Relaxed surfaces of Sr4SnAs4 (P-43n)

Miller indices refer to the conventional cell with roughly a = 12.9 Å. A slab's termination, or an adsorbate's site, needn't be the most stable one. Unless it was free, the lattice is the bulk crystal's, which may come from another functional.

A (100) slab with As2Sn2Sr4 beyond the crystal's formula (As46Sn13Sr48, net moment 2 μB), relaxed in r2SCAN+rVV10:
107
Lattice="13.0119 0 0 0 13.0119 0 0 0 34.9178" pbc="T T F"
Sn 6.513 13.01 7.265
As 7.811 1.598 9.104
Sr 10.966 1.765 9.083
Sr 1.985 11.14 9.088
As 5.107 11.527 9.146
Sr 7.92 4.671 9.151
As 1.486 1.544 9.339
As 1.911 7.87 9.283
Sr 11.762 8.39 9.301
Sr 5.248 8.55 9.255
Sr 1.028 4.669 9.439
As 11.055 4.988 9.357
As 8.307 8.055 9.43
As 11.551 11.522 9.376
Sr 8.317 11.374 9.686
Sr 4.681 1.459 9.76
Sn 3.521 6.28 10.719
Sn 0.035 0.028 10.878
Sn 9.72 6.534 10.992
Sr 8.373 1.769 12.192
Sr 4.63 11.239 12.249
As 11.503 1.471 12.413
As 8.246 4.912 12.414
As 4.65 8.064 12.414
As 1.517 11.503 12.377
As 1.886 5.027 12.493
As 11.234 7.956 12.533
Sr 1.402 8.278 12.552
Sr 11.742 4.597 12.713
As 5.012 1.657 12.831
Sr 1.877 1.894 12.837
Sr 7.726 8.283 12.838
Sr 11.167 11.119 12.792
As 8.001 11.424 12.796
Sr 5.184 4.821 13.048
Sn 6.518 0.023 14.197
Sr 1.732 11.746 15.515
Sr 11.269 1.249 15.554
As 8.112 1.476 15.634
Sr 8.413 4.605 15.577
Sr 4.598 8.407 15.561
As 4.902 11.552 15.598
Sr 1.854 5.253 15.699
Sr 11.145 7.766 15.686
As 1.455 8.353 15.809
As 11.545 4.665 15.861
As 1.598 1.834 15.989
As 8.008 7.987 15.951
As 11.405 11.171 15.966
As 4.974 4.98 16.061
Sr 4.746 1.858 16.231
Sr 8.258 11.124 16.191
Sn 0.004 9.77 17.442
Sn 0.004 3.242 17.476
Sn 6.516 6.506 17.459
Sr 8.258 1.888 18.727
Sr 4.746 11.154 18.687
As 4.974 8.032 18.857
As 1.598 11.178 18.929
As 11.405 1.841 18.952
As 8.008 5.025 18.967
As 1.455 4.659 19.109
As 11.545 8.346 19.057
Sr 11.145 5.245 19.232
Sr 1.854 7.759 19.218
As 4.902 1.46 19.32
Sr 8.413 8.406 19.341
As 8.112 11.536 19.284
Sr 1.732 1.266 19.403
Sr 4.598 4.605 19.357
Sr 11.269 11.763 19.364
Sn 6.518 12.989 20.721
Sr 5.184 8.191 21.87
As 8.001 1.587 22.122
Sr 11.167 1.893 22.125
Sr 7.726 4.729 22.08
Sr 1.877 11.118 22.081
As 5.012 11.355 22.087
Sr 11.742 8.415 22.204
Sr 1.402 4.734 22.366
As 11.234 5.056 22.384
As 1.886 7.984 22.425
As 1.517 1.509 22.541
As 4.65 4.948 22.504
As 8.246 8.1 22.504
As 11.503 11.541 22.505
Sr 4.63 1.773 22.668
Sr 8.373 11.243 22.726
Sn 9.72 6.478 23.926
Sn 0.035 12.984 24.04
Sn 3.521 6.732 24.198
Sr 8.317 1.638 25.232
Sr 4.681 11.553 25.158
As 11.551 1.489 25.542
As 8.307 4.957 25.488
Sr 1.028 8.342 25.478
Sr 11.762 4.622 25.617
As 1.911 5.142 25.635
As 11.055 8.024 25.561
As 1.486 11.467 25.579
Sr 5.248 4.461 25.663
As 5.107 1.485 25.772
Sr 1.985 1.872 25.83
Sr 7.92 8.341 25.767
Sr 10.966 11.246 25.835
As 7.811 11.414 25.814
Sn 6.513 0.002 27.653

A (100) slab with As2Sn7Sr4 beyond the crystal's formula (As94Sn30Sr96, net moment 1.9 μB), relaxed in r2SCAN+rVV10:
220
Lattice="18.4016 0 0 0 18.4016 0 0 0 34.9178" pbc="T T F"
Sn 9.161 9.166 7.37
Sn 16.041 11.519 7.417
Sn 11.546 16.127 7.443
Sn 0.007 18.351 7.372
Sn 6.807 2.206 7.463
Sn 2.277 6.941 7.456
Sr 7.29 13.651 8.948
Sr 1.91 13.931 8.948
Sr 16.61 4.237 9.027
Sr 10.983 4.468 9.024
As 0.225 6.725 9.127
As 9.27 7.173 9.115
As 9.245 11.162 9.127
As 9.515 15.927 9.144
As 18.362 16.402 9.121
As 0.112 1.902 9.17
As 8.839 2.345 9.189
As 18.142 11.664 9.194
As 4.915 2.209 9.288
As 4.229 6.962 9.265
As 14.111 11.296 9.336
As 13.468 16.179 9.263
As 13.726 2.564 9.394
As 4.552 11.652 9.411
As 4.682 15.925 9.393
Sr 2.414 4.125 9.527
Sr 6.778 5.043 9.507
Sr 11.647 13.34 9.523
Sr 16.013 14.208 9.46
Sr 15.713 0.003 9.654
Sr 11.329 0.348 9.676
Sr 16.469 9.083 9.686
Sr 6.511 9.194 9.663
Sr 2.138 9.616 9.662
Sr 7.096 17.971 9.683
Sr 2.687 18.364 9.677
Sr 11.729 9.313 9.762
Sn 13.822 4.955 10.596
Sn 4.606 13.798 10.843
As 15.948 4.553 12.245
As 11.657 4.775 12.241
Sr 18.065 2.119 12.339
Sr 9.199 2.698 12.343
Sr 18.399 6.513 12.298
Sr 9.518 7.065 12.319
Sr 8.856 11.323 12.332
Sr 0.013 11.917 12.318
As 6.787 13.693 12.316
As 2.434 13.922 12.323
Sr 9.214 15.699 12.318
Sr 0.323 16.285 12.298
Sr 5.064 2.349 12.47
Sr 4.135 6.841 12.464
Sr 14.273 11.565 12.471
Sr 13.349 16.057 12.457
As 2.269 4.331 12.619
As 6.925 4.872 12.605
As 11.478 13.519 12.613
As 16.133 14.088 12.596
As 11.343 0.067 12.736
As 2.109 9.226 12.725
As 7.08 18.366 12.743
As 2.446 0.132 12.783
Sr 13.705 2.261 12.755
As 6.754 9.05 12.756
As 16.25 9.157 12.754
As 11.649 9.291 12.824
As 15.93 18.289 12.764
Sr 4.501 11.285 12.926
Sr 4.695 16.306 12.934
Sr 13.902 7.062 13.101
Sn 2.316 2.288 14.221
Sn 6.885 6.908 14.223
Sn 18.391 9.198 14.21
Sn 11.524 11.483 14.223
Sn 16.092 16.125 14.208
Sn 9.212 18.4 14.207
Sr 11.244 4.508 15.407
Sr 16.377 4.7 15.413
Sr 2.031 13.706 15.425
Sr 7.159 13.902 15.431
As 9.202 2.126 15.687
As 0.168 2.439 15.675
As 9.025 6.752 15.687
As 0.006 7.087 15.708
As 18.389 11.318 15.704
As 9.366 11.628 15.661
As 18.227 15.962 15.685
As 9.215 16.278 15.68
As 4.351 2.26 15.82
As 4.848 6.948 15.82
As 13.548 11.464 15.836
As 14.057 16.149 15.814
As 13.908 2.484 15.944
Sr 2.376 5.052 15.95
Sr 16.026 13.368 15.95
Sr 11.592 14.255 15.946
Sr 6.823 4.152 15.959
As 4.681 11.631 16.03
As 4.49 15.962 16.04
Sr 11.924 0.045 16.052
Sr 16.262 0.372 16.086
As 13.705 6.795 16.113
Sr 11.302 8.851 16.128
Sr 2.671 9.209 16.1
Sr 15.732 9.218 16.133
Sr 7.065 9.559 16.105
Sr 2.111 18.038 16.103
Sr 6.509 18.386 16.083
Sn 13.805 4.582 17.459
Sn 4.584 13.792 17.459
Sr 9.558 2.122 18.804
Sr 18.394 2.68 18.821
Sr 9.217 6.518 18.832
Sr 18.037 7.075 18.823
Sr 0.377 11.343 18.838
Sr 9.216 11.873 18.798
As 6.797 13.897 18.806
Sr 8.856 16.303 18.783
As 11.638 4.49 18.884
As 15.969 4.68 18.882
Sr 0.043 15.68 18.853
Sr 4.153 2.378 18.958
Sr 5.053 6.825 18.968
Sr 13.373 11.58 18.985
As 2.485 13.694 18.972
Sr 14.26 16.014 18.955
As 6.949 4.354 19.101
As 2.26 4.851 19.094
As 16.151 13.54 19.099
As 11.467 14.049 19.086
As 2.128 -0.001 19.225
As 6.756 0.178 19.226
As 2.442 9.034 19.248
As 7.089 9.195 19.216
As 11.322 9.212 19.24
As 11.637 18.232 19.222
As 16.283 18.386 19.21
As 15.971 9.371 19.267
Sr 13.906 2.029 19.491
Sr 13.709 7.157 19.488
Sr 4.702 11.225 19.51
Sr 4.51 16.358 19.505
Sn 6.91 2.316 20.694
Sn 2.29 6.885 20.698
Sn 9.196 9.211 20.72
Sn 16.133 11.516 20.723
Sn 11.491 16.085 20.681
Sn 18.397 18.39 20.699
Sr 7.063 13.707 21.818
Sr 16.31 4.5 21.985
Sr 11.29 4.693 21.991
As 0.135 6.752 22.138
As 9.299 15.961 22.086
As 18.367 2.116 22.171
As 9.052 2.444 22.159
As 9.228 7.087 22.196
As 9.154 11.355 22.172
As 18.297 11.68 22.162
Sr 2.262 13.901 22.162
As 0.065 16.261 22.173
As 4.873 2.274 22.311
As 4.333 6.929 22.3
As 14.09 11.478 22.328
As 13.521 16.133 22.298
Sr 2.349 4.135 22.445
Sr 11.563 13.336 22.446
Sr 6.841 5.064 22.456
Sr 16.055 14.26 22.461
Sr 2.695 0.002 22.569
Sr 11.325 0.343 22.581
As 13.696 2.411 22.6
As 13.925 6.763 22.596
Sr 16.287 8.875 22.622
Sr 6.511 9.204 22.625
Sr 11.923 9.188 22.603
Sr 2.119 9.537 22.581
Sr 7.066 18.085 22.596
Sr 15.705 18.389 22.597
As 4.553 11.656 22.675
As 4.775 15.946 22.674
Sn 13.801 4.593 24.075
Sn 4.955 13.781 24.322
Sr 17.974 2.103 25.232
Sr 18.365 6.513 25.243
Sr 9.084 11.133 25.237
Sr 9.315 15.874 25.151
Sr 0.348 16.274 25.237
Sr 9.195 2.687 25.253
Sr 9.619 7.06 25.258
Sr 0.005 11.892 25.268
Sr 5.044 2.421 25.408
Sr 4.126 6.786 25.392
Sr 13.341 15.956 25.39
As 15.927 4.515 25.526
As 11.654 4.644 25.505
Sr 14.21 11.591 25.462
As 2.565 13.879 25.524
As 2.21 4.284 25.629
As 11.297 13.493 25.582
As 2.345 0.361 25.725
As 6.963 4.969 25.654
As 11.666 9.459 25.728
As 16.18 14.136 25.655
As 6.724 8.974 25.794
As 1.904 9.088 25.75
As 16.403 9.241 25.799
As 15.929 18.086 25.77
As 7.175 18.332 25.8
As 11.164 18.357 25.786
Sr 4.238 10.993 25.893
Sr 4.469 16.62 25.892
Sr 13.652 1.909 25.967
Sr 13.933 7.29 25.971
Sn 9.168 0.037 27.545
Sn 2.208 2.392 27.453
Sn 6.943 6.921 27.463
Sn 18.353 9.194 27.547
Sn 11.521 11.564 27.502
Sn 16.128 16.058 27.474

A (100) slab with Sn6 beyond the crystal's formula (As96Sn30Sr96), relaxed in r2SCAN+rVV10:
222
Lattice="18.4016 0 0 0 18.4016 0 0 0 37.9069" pbc="T T F"
Sn 18.132 18.235 8.774
Sn 6.867 2.353 8.933
Sn 9.219 9.145 8.879
Sn 16.022 11.378 8.949
Sn 2.36 6.951 8.95
Sn 11.461 16.138 8.955
As 1.73 16.529 9.088
Sr 16.503 4.409 10.423
Sr 11.157 4.741 10.438
Sr 1.826 13.719 10.401
Sr 7.394 13.431 10.538
As 0.045 1.989 10.596
As 8.943 2.442 10.614
As 0.327 6.729 10.63
As 9.174 7.192 10.631
As 9.402 15.935 10.626
As 9.317 11.098 10.669
As 18.043 11.558 10.653
As 4.995 2.18 10.776
As 4.283 6.979 10.767
As 14.123 11.41 10.773
As 13.395 16.168 10.759
As 18.327 16.325 10.811
As 13.717 2.48 10.881
As 13.878 6.737 10.9
As 4.553 11.74 10.917
Sr 2.399 4.131 11.003
Sr 6.821 5.09 11.044
Sr 11.614 13.318 11.032
Sr 15.927 14.209 11.02
Sr 15.746 0.06 11.083
Sr 2.46 0.203 11.141
Sr 11.365 0.411 11.155
Sr 16.309 8.757 11.178
Sr 6.517 9.218 11.154
Sr 11.901 9.172 11.177
Sr 2.142 9.589 11.165
Sr 7.268 18.216 11.239
Sn 4.639 14.135 12.111
Sn 13.825 4.603 12.34
Sr 18.082 2.098 13.75
Sr 9.229 2.71 13.826
As 15.997 4.486 13.809
As 11.638 4.711 13.81
Sr 0.029 6.489 13.81
Sr 9.553 7.092 13.815
Sr 0.03 11.919 13.814
As 6.78 13.73 13.77
As 2.492 13.953 13.756
Sr 9.218 15.685 13.812
Sr 8.877 11.314 13.85
Sr 0.394 16.259 13.883
Sr 5.076 2.366 13.982
Sr 4.152 6.871 13.967
Sr 14.287 11.543 13.971
Sr 13.353 16.055 13.957
As 2.313 4.322 14.099
As 6.951 4.874 14.119
As 11.501 13.529 14.119
As 16.138 14.064 14.114
As 11.31 0.033 14.206
As 16.298 9.158 14.23
As 2.152 9.276 14.22
As 15.961 18.238 14.223
As 2.494 0.106 14.29
As 6.751 9.072 14.26
As 11.666 9.338 14.28
Sr 4.528 11.452 14.27
As 7.054 18.358 14.262
Sr 13.724 2.079 14.411
Sr 13.91 7.108 14.429
Sr 4.71 16.245 14.596
Sn 2.324 2.279 15.702
Sn 6.909 6.924 15.715
Sn 0.026 9.205 15.691
Sn 11.537 11.489 15.723
Sn 16.102 16.111 15.706
Sn 9.205 18.393 15.708
Sr 11.247 4.504 16.921
Sr 16.381 4.696 16.916
Sr 2.06 13.699 16.911
Sr 7.196 13.888 16.917
As 0.182 2.427 17.148
As 9.202 2.115 17.192
As 9.042 6.761 17.188
As 0.032 7.079 17.164
As 0.019 11.321 17.185
As 9.393 11.632 17.18
As 18.241 15.961 17.183
As 9.223 16.283 17.198
As 4.356 2.269 17.322
As 4.872 6.947 17.313
As 13.571 11.458 17.321
As 14.07 16.155 17.312
Sr 2.409 5.049 17.437
Sr 16.045 13.351 17.448
Sr 11.605 14.254 17.447
As 13.893 2.431 17.515
Sr 6.836 4.163 17.453
As 13.712 6.762 17.53
As 4.719 11.675 17.46
Sr 6.536 0.019 17.625
Sr 11.895 0.008 17.59
Sr 16.285 0.364 17.58
Sr 11.332 8.837 17.606
Sr 2.731 9.242 17.551
Sr 15.732 9.184 17.577
Sr 7.079 9.573 17.595
As 4.525 15.993 17.613
Sr 2.125 18.054 17.617
Sn 13.804 4.591 18.944
Sn 4.623 13.782 18.961
Sr 9.596 2.141 20.326
Sr 0.036 2.682 20.282
As 16.014 4.69 20.291
Sr 18.078 7.094 20.272
Sr 0.379 11.322 20.311
Sr 9.212 11.878 20.323
Sr 0.035 15.715 20.321
Sr 8.852 16.274 20.313
As 11.696 4.497 20.446
Sr 9.26 6.487 20.352
As 2.456 13.698 20.385
As 6.787 13.879 20.382
Sr 4.183 2.388 20.465
Sr 5.069 6.816 20.456
Sr 13.374 11.577 20.461
Sr 14.277 16.017 20.455
As 6.967 4.343 20.596
As 2.289 4.86 20.581
As 16.176 13.551 20.594
As 11.479 14.05 20.585
As 2.139 0.015 20.734
As 2.454 9.032 20.719
As 7.103 9.184 20.721
As 11.345 9.201 20.726
As 15.983 9.38 20.718
As 11.653 18.228 20.73
As 16.306 18.398 20.701
As 6.787 0.171 20.753
Sr 13.911 2.021 20.991
Sr 13.721 7.157 20.991
Sr 4.716 11.226 20.991
Sr 4.523 16.359 20.984
Sn 0.007 0.013 22.202
Sn 6.945 2.315 22.206
Sn 2.301 6.9 22.187
Sn 9.222 9.192 22.21
Sn 16.134 11.518 22.197
Sn 11.512 16.083 22.184
Sr 16.267 4.513 23.309
Sr 7.129 13.704 23.48
Sr 2.1 13.889 23.491
As 18.374 2.166 23.647
Sr 11.473 4.692 23.636
As 0.131 6.732 23.606
As 9.36 15.95 23.63
As 9.095 2.473 23.655
As 9.292 7.067 23.683
As 9.178 11.318 23.677
As 18.26 11.655 23.68
As 0.053 16.307 23.699
As 4.891 2.276 23.794
As 4.339 6.914 23.799
As 14.086 11.481 23.791
As 13.551 16.118 23.787
Sr 2.381 4.15 23.92
Sr 6.886 5.073 23.942
Sr 11.563 13.331 23.935
Sr 16.074 14.266 23.949
Sr 16.279 8.825 24.019
Sr 15.704 0.001 24.096
Sr 11.334 0.341 24.059
As 13.75 2.439 24.137
As 13.974 6.727 24.148
Sr 6.511 9.191 24.094
Sr 11.938 9.188 24.09
As 4.507 11.62 24.095
As 4.731 15.979 24.098
Sr 7.112 18.063 24.096
Sr 2.732 18.392 24.08
Sr 2.119 9.535 24.152
Sn 4.622 13.793 25.566
Sn 14.157 4.579 25.794
Sr 18.234 1.95 26.668
Sr 9.608 7.077 26.739
Sr 8.778 11.309 26.729
Sr 9.192 15.717 26.732
Sr 9.238 2.703 26.757
Sr 0.223 6.759 26.758
Sr 0.08 11.871 26.82
Sr 0.432 16.252 26.75
Sr 5.11 2.397 26.866
Sr 4.15 6.819 26.898
Sr 14.229 11.691 26.884
Sr 13.339 16.005 26.874
As 11.762 4.667 26.989
As 6.756 13.739 27.006
As 2.5 13.899 27.025
As 2.198 4.225 27.127
As 6.998 4.937 27.14
As 16.345 9.291 27.092
As 11.43 13.495 27.132
As 16.188 14.223 27.147
As 11.118 18.302 27.239
As 7.212 0.043 27.279
As 2.46 0.274 27.294
As 6.749 8.891 27.273
As 2.009 9.172 27.306
As 11.578 9.576 27.252
As 15.954 18.216 27.28
Sr 13.451 1.825 27.369
Sr 13.739 7.392 27.504
Sr 4.428 11.115 27.482
Sr 4.76 16.462 27.469
As 16.551 7.485 28.814
Sn 9.166 -0.001 29.029
Sn 2.371 2.353 28.972
Sn 6.97 6.861 28.956
Sn 11.4 11.596 28.957
Sn 16.16 16.157 28.951
Sn 18.256 9.484 29.129

A (100) slab with As6Sr8 beyond the crystal's formula (As94Sn22Sr96), relaxed in r2SCAN+rVV10:
212
Lattice="13.0119 0 0 0 26.0238 0 0 0 32.2016" pbc="T T F"
Sr 1.25 1.808 7.834
Sr 4.495 4.655 7.781
As 1.445 4.854 7.821
As 11.55 7.987 7.834
Sr 8.515 8.344 7.756
Sr 1.425 14.867 7.816
Sr 4.438 17.709 7.757
As 1.385 17.866 7.779
As 11.555 21.289 7.821
Sr 8.513 21.447 7.785
Sr 11.774 24.294 7.825
Sr 11.746 10.924 7.936
As 8.392 11.63 7.946
As 4.67 1.479 8.014
Sr 7.778 1.907 7.98
As 7.999 5.025 8.04
As 4.989 7.996 8.035
Sr 5.223 11.108 7.962
As 4.573 14.478 8.015
As 8.068 17.979 8.013
As 5.011 20.974 8.021
Sr 5.194 24.102 7.981
As 8.293 24.6 8.021
As 11.144 1.61 8.127
As 1.808 11.418 8.094
Sr 7.555 14.858 8.096
As 1.867 24.42 8.12
Sr 11.33 4.924 8.246
Sr 1.666 7.97 8.24
Sr 11.366 18.318 8.244
Sr 1.646 21.041 8.216
Sn 9.983 13.168 9.413
Sn 6.501 6.518 9.544
Sn 6.544 19.483 9.503
Sn 3.246 0.009 9.618
Sn 9.749 0.01 9.627
Sn 3.202 12.962 9.648
Sr 1.878 17.724 10.828
Sr 1.903 4.724 10.865
Sr 11.096 8.226 10.88
Sr 11.117 21.363 10.872
As 1.832 1.58 11.126
As 5.029 5.033 11.095
As 7.97 8.047 11.06
As 11.138 11.437 11.1
As 8.387 14.486 11.143
As 1.736 14.572 11.079
As 5.025 18.019 11.05
As 7.992 20.995 11.064
As 11.176 24.478 11.137
As 8.323 1.488 11.229
Sr 7.874 11.218 11.244
As 4.726 11.559 11.201
As 4.665 24.535 11.218
Sr 5.241 1.899 11.359
Sr 8.406 4.63 11.439
As 11.537 4.897 11.43
As 1.48 8.089 11.41
Sr 4.612 8.404 11.444
Sr 5.23 14.905 11.355
Sr 8.422 17.639 11.44
As 11.537 17.873 11.385
As 1.462 21.104 11.396
Sr 4.601 21.368 11.403
Sr 7.748 24.135 11.355
Sr 11.75 1.757 11.49
Sr 1.207 11.208 11.482
Sr 1.266 24.255 11.475
Sr 11.687 14.711 11.676
Sn 0.009 6.495 12.832
Sn 13 19.496 12.796
Sr 1.891 1.898 14.234
Sr 4.764 5.266 14.211
Sr 8.238 7.773 14.183
Sr 11.101 11.095 14.23
Sr 1.903 14.905 14.219
As 1.596 18.04 14.245
Sr 4.762 18.269 14.176
Sr 8.244 20.768 14.19
Sr 11.119 24.113 14.24
As 1.605 5.041 14.278
As 11.41 7.967 14.264
Sr 4.624 11.747 14.347
Sr 8.36 14.269 14.343
As 11.41 20.957 14.262
Sr 8.391 1.251 14.364
Sr 4.615 24.756 14.356
As 5.03 1.838 14.511
As 7.967 11.175 14.47
As 5.044 14.848 14.499
As 7.982 24.172 14.506
As 11.514 1.496 14.619
As 8.106 4.677 14.616
As 4.893 8.359 14.627
As 1.491 11.507 14.597
As 8.116 17.676 14.617
As 4.902 21.354 14.603
As 1.491 24.508 14.611
As 11.475 14.523 14.697
Sr 11.262 4.622 14.834
Sr 1.742 8.375 14.843
Sr 1.737 21.377 14.825
Sr 11.269 17.66 14.866
Sn 6.506 3.266 16.101
Sn 6.506 9.763 16.101
Sn 0 12.991 16.101
Sn 6.506 16.29 16.101
Sn 6.506 22.749 16.101
Sn 0 26.016 16.101
Sr 1.743 17.66 17.335
Sr 1.75 4.622 17.368
Sr 11.27 8.375 17.359
Sr 11.275 21.377 17.376
As 1.537 14.523 17.505
As 1.498 1.496 17.583
As 4.906 4.677 17.586
As 8.118 8.359 17.575
As 11.521 11.507 17.604
As 4.896 17.676 17.584
As 8.11 21.354 17.599
As 11.521 24.508 17.591
As 7.982 1.838 17.691
As 5.045 11.175 17.731
As 7.968 14.848 17.702
As 5.03 24.172 17.695
Sr 4.621 1.251 17.838
Sr 8.397 24.756 17.845
As 11.407 5.041 17.924
As 1.602 7.967 17.937
Sr 8.388 11.747 17.855
Sr 4.652 14.269 17.858
As 1.602 20.957 17.94
Sr 11.121 1.898 17.968
Sr 8.247 5.266 17.991
Sr 4.774 7.773 18.019
Sr 1.911 11.095 17.972
Sr 11.108 14.905 17.983
As 11.416 18.04 17.957
Sr 8.25 18.269 18.025
Sr 4.768 20.768 18.012
Sr 1.893 24.113 17.962
Sn 13.003 6.495 19.37
Sn 0.012 19.496 19.406
Sr 1.325 14.711 20.526
Sr 1.262 1.757 20.712
Sr 11.805 11.208 20.72
Sr 11.745 24.255 20.726
Sr 7.771 1.899 20.842
Sr 4.606 4.63 20.763
As 1.475 4.897 20.772
As 11.532 8.089 20.792
Sr 8.399 8.404 20.758
Sr 7.782 14.905 20.847
Sr 4.589 17.639 20.761
As 1.475 17.873 20.816
As 11.55 21.104 20.806
Sr 8.411 21.368 20.799
Sr 5.264 24.135 20.847
As 4.688 1.488 20.972
Sr 5.138 11.218 20.958
As 8.286 11.559 21.001
As 8.347 24.535 20.984
As 11.18 1.58 21.075
As 7.983 5.033 21.106
As 5.042 8.047 21.141
As 1.874 11.437 21.102
As 4.625 14.486 21.058
As 11.276 14.572 21.122
As 5.02 20.995 21.138
As 1.835 24.478 21.064
As 7.987 18.019 21.151
Sr 11.109 4.724 21.337
Sr 1.916 8.226 21.322
Sr 1.895 21.363 21.33
Sr 11.134 17.724 21.374
Sn 3.263 0.01 22.574
Sn 9.766 0.009 22.584
Sn 9.81 12.962 22.553
Sn 6.511 6.518 22.657
Sn 6.468 19.483 22.699
Sn 3.029 13.168 22.789
Sr 1.682 4.924 23.956
Sr 11.346 7.97 23.962
Sr 1.646 18.318 23.958
Sr 11.366 21.041 23.986
As 1.868 1.61 24.074
As 11.204 11.418 24.108
Sr 5.456 14.858 24.105
As 11.145 24.42 24.082
As 8.342 1.479 24.187
Sr 5.234 1.907 24.221
As 5.013 5.025 24.162
As 8.023 7.996 24.167
Sr 7.789 11.108 24.239
As 8.439 14.478 24.187
As 4.944 17.979 24.189
As 8.001 20.974 24.18
Sr 7.818 24.102 24.221
As 4.719 24.6 24.18
Sr 1.266 10.924 24.266
As 4.62 11.63 24.256
Sr 11.762 1.808 24.368
Sr 8.516 4.655 24.42
As 11.567 4.854 24.381
As 1.462 7.987 24.368
Sr 4.497 8.344 24.446
Sr 11.587 14.867 24.385
Sr 8.574 17.709 24.445
As 11.627 17.866 24.423
As 1.457 21.289 24.381
Sr 4.499 21.447 24.417
Sr 1.238 24.294 24.377
